Relaxed structures: P63/mmc Ti3Al(0001) on P63/mmc Ti(0001)

1 cell of Ti3Al(0001) on 4 of Ti(0001), with [1-210] along [11-20]; the film is strained by +2.1% and +2.1% in the plane and −1.0% along its normal. The learned potential PET-MAD placed the film on the substrate, for up to three pairs of terminations. DFT then relaxed up to 6 Å on each side of the interface, with the rest of the substrate held and the rest of the film rigid, and the same atoms of each slab alone.

The interface (5 Al and 35 Ti atoms), relaxed in r2SCAN+rVV10:
40
Lattice="5.86 0 0 -2.93 5.0749 0 0 0 34.56" pbc="T T F"
Ti 1.456 0.847 6.98
Ti 4.386 0.847 6.98
Ti -0.009 3.385 6.98
Ti 2.921 3.385 6.98
Ti 0 1.69 9.151
Ti 2.93 1.69 9.151
Ti -1.465 4.228 9.151
Ti 1.465 4.228 9.151
Ti 1.465 0.846 11.51
Ti 4.395 0.846 11.51
Ti 0 3.383 11.51
Ti 2.93 3.383 11.51
Ti -0.007 1.695 13.794
Ti 2.94 1.695 13.795
Ti -1.465 4.217 13.795
Ti 1.465 4.228 13.837
Ti 1.464 0.844 16.073
Ti 4.393 0.837 16.125
Ti 0.005 3.386 16.125
Ti 2.921 3.386 16.126
Ti 0.032 1.67 18.399
Ti 2.9 1.67 18.4
Al 1.464 4.226 18.427
Ti -1.465 4.261 18.4
Al 1.466 0.841 20.704
Ti 4.397 0.806 20.704
Ti 0.032 3.397 20.704
Ti 2.898 3.396 20.703
Ti 0.034 1.673 22.971
Ti 2.906 1.666 22.97
Al 1.467 4.223 22.971
Ti -1.467 4.255 22.97
Al 1.468 0.84 25.225
Ti 4.4 0.815 25.292
Ti 0.024 3.392 25.289
Ti 2.908 3.392 25.291
Ti 0.106 1.622 27.481
Ti 2.834 1.623 27.484
Ti -1.46 4.328 27.477
Al 1.467 4.217 27.587

The strained slab of P63/mmc Ti3Al(0001) alone (5 Al and 15 Ti atoms), relaxed in r2SCAN+rVV10:
20
Lattice="5.86 0 0 -2.93 5.0749 0 0 0 22.4" pbc="T T F"
Al 1.468 4.219 6.587
Ti 0.075 1.642 6.726
Ti 2.857 1.634 6.728
Ti -1.457 4.309 6.728
Ti 4.395 0.811 8.871
Ti 0.023 3.391 8.871
Ti 2.913 3.385 8.869
Al 1.467 0.837 8.957
Ti 0.036 1.67 11.199
Ti 2.908 1.662 11.198
Al 1.469 4.22 11.199
Ti -1.465 4.251 11.198
Al 1.47 0.837 13.454
Ti 4.402 0.812 13.521
Ti 0.026 3.389 13.517
Ti 2.91 3.388 13.519
Ti 0.108 1.619 15.709
Ti 2.836 1.619 15.712
Ti -1.458 4.325 15.705
Al 1.469 4.214 15.815
